Relaxed point defects in RuPt5Ni5Cu (Pmmm)

Each is one defect in a periodic cell, named by the atoms that it adds and removes. Nearby atoms may have rearranged, and its site needn't be the most stable one. Unless it was free, the lattice is the bulk crystal's, which may come from another functional.

One interstitial H atom (Cu4HNi20Pt20Ru4, net moment 31.7 μB), relaxed in r2SCAN with the lattice free:
49
Lattice="7.6642 0 0 -11.4963 0 7.1832 11.4963 -11.4628 0" pbc="T T T"
Ni 7.668 -9.603 1.791
Ni 11.5 -9.632 1.791
Ni 5.751 -7.688 1.791
Ni 9.586 -7.688 1.791
Cu 3.836 -5.737 1.791
Cu 7.668 -5.738 1.791
Ni 1.919 -3.786 1.791
Ni 5.754 -3.786 1.791
Ni 3.836 -1.871 1.791
Ni 0.004 -1.842 1.791
Ni -1.854 -0.006 1.791
Ni 1.863 -0.006 1.791
H 3.836 -0.006 1.791
Pt 5.751 -9.589 3.591
Pt 9.586 -9.589 3.591
Pt 3.836 -7.661 3.583
Pt 7.668 -7.662 3.585
Pt 1.92 -5.737 3.586
Pt 5.752 -5.737 3.586
Pt 0.004 -3.813 3.583
Pt 3.836 -3.813 3.585
Pt -1.91 -1.885 3.591
Pt 1.919 -1.885 3.591
Ru -3.828 -0.006 3.643
Ru 0.004 -0.006 3.598
Ni 3.836 -9.619 5.378
Ni 7.668 -9.619 5.386
Ni 1.92 -7.682 5.382
Ni 5.752 -7.682 5.382
Cu 0.004 -5.737 5.382
Cu 3.836 -5.737 5.382
Ni -1.912 -3.793 5.382
Ni 1.92 -3.793 5.382
Ni -3.828 -1.856 5.386
Ni 0.004 -1.856 5.378
Ni -5.744 -0.006 5.382
Ni -1.912 -0.006 5.382
Ru -7.66 -0.006 7.121
Pt 1.919 -9.589 7.174
Pt 5.754 -9.589 7.174
Pt 0.004 -7.661 7.181
Pt 3.836 -7.662 7.18
Pt -1.912 -5.737 7.178
Pt 1.92 -5.737 7.178
Pt -7.66 -3.813 7.18
Pt -3.828 -3.813 7.181
Pt -9.578 -1.885 7.174
Pt -5.743 -1.885 7.174
Ru -3.828 -0.006 7.166
